Relaxed structures: R3m GeTe(11-20) on I-42d ZnGeP2(110)

3 cells of GeTe(11-20) on 2 of ZnGeP2(110), with [1-102] along [1-10]; the film is strained by +4.7% and +0.8% in the plane and −1.0% along its normal. The learned potential PET-MAD placed the film on the substrate, for up to three pairs of terminations. DFT then relaxed up to 6 Å on each side of the interface, with the rest of the substrate held and the rest of the film rigid, and the same atoms of each slab alone.

The strained slab of R3m GeTe(11-20) alone (33 Ge and 33 Te atoms), relaxed in r2SCAN+rVV10:
66
Lattice="4.4856 6.2368 0 -8.6715 6.2368 0 0 0 34.56" pbc="T T F"
Te -4.67 5.633 6.944
Te -0.284 5.633 6.945
Te -4.572 11.869 6.944
Ge -0.338 2.968 7.138
Ge -4.623 9.204 7.136
Ge -0.237 9.205 7.136
Ge -6.759 5.905 8.782
Ge -2.373 5.904 8.784
Ge 2.012 5.905 8.784
Te -2.572 2.566 8.915
Te 1.815 2.568 8.915
Te -2.471 8.802 8.915
Te -4.63 5.655 11.107
Te -0.244 5.656 11.107
Te -4.531 11.892 11.107
Ge -0.091 2.944 11.202
Ge -4.376 9.18 11.202
Ge 0.009 9.18 11.202
Ge -6.528 5.949 13.147
Ge -2.142 5.949 13.147
Ge 2.243 5.949 13.147
Te -2.479 2.569 13.15
Te -6.765 8.806 13.15
Te -2.379 8.806 13.15
Ge 0.001 2.831 15.215
Te -4.622 5.688 15.218
Te -0.236 5.688 15.218
Ge -4.285 9.067 15.215
Ge 0.1 9.067 15.215
Te -4.522 11.924 15.218
Te -2.479 2.569 17.285
Ge -6.528 5.949 17.282
Ge -2.142 5.949 17.282
Ge 2.243 5.949 17.282
Te -6.765 8.806 17.285
Te -2.379 8.806 17.285
Ge 0.001 2.831 19.35
Ge -4.285 9.067 19.35
Ge 0.1 9.067 19.35
Te -4.622 5.688 19.353
Te -0.236 5.688 19.353
Te -4.522 11.924 19.353
Te -2.479 2.569 21.421
Ge -6.528 5.949 21.417
Ge -2.142 5.949 21.417
Ge 2.243 5.949 21.417
Te -6.765 8.806 21.421
Te -2.379 8.806 21.421
Ge -0.089 2.922 23.387
Ge -4.375 9.159 23.387
Ge 0.011 9.159 23.387
Te -4.631 5.662 23.471
Te -0.245 5.662 23.471
Te -4.531 11.898 23.471
Te -2.552 2.564 25.666
Te 1.833 2.564 25.666
Te -2.453 8.801 25.666
Ge -6.74 5.876 25.814
Ge -2.355 5.876 25.814
Ge 2.031 5.876 25.814
Ge -0.322 2.926 27.45
Ge -4.608 9.163 27.45
Ge -0.222 9.163 27.45
Te -4.665 5.634 27.662
Te -0.279 5.634 27.662
Te -4.565 11.871 27.662
